Relaxed crystal structures

Cu5VO6(AsO4) (P21/c), relaxed in r2SCAN+U:
{"group": "P2_1/c", "cell": {"a": 8.375, "b": 6.117, "c": 16.135, "beta": 108.42}, "sites": [["Cu", "4e", 0.0412, 0.0548, 0.0924], ["Cu", "4e", 0.0609, 0.5668, 0.1023], ["Cu", "4e", 0.1623, 0.1618, 0.7878], ["Cu", "4e", 0.2676, 0.2258, 0.9804], ["Cu", "4e", 0.3733, 0.2041, 0.6753], ["V", "4e", 0.2143, 0.6824, 0.831], ["As", "4e", 0.4337, 0.7029, 0.5997], ["O", "4e", 0.0359, 0.2019, 0.9754], ["O", "4e", 0.0739, 0.6727, 0.7263], ["O", "4e", 0.1388, 0.2025, 0.6649], ["O", "4e", 0.1732, 0.0449, 0.3885], ["O", "4e", 0.1847, 0.5702, 0.3776], ["O", "4e", 0.3005, 0.5938, 0.1068], ["O", "4e", 0.3194, 0.0354, 0.0878], ["O", "4e", 0.4037, 0.1824, 0.8051], ["O", "4e", 0.4011, 0.6724, 0.8175], ["O", "4e", 0.497, 0.2514, 0.4847]]}
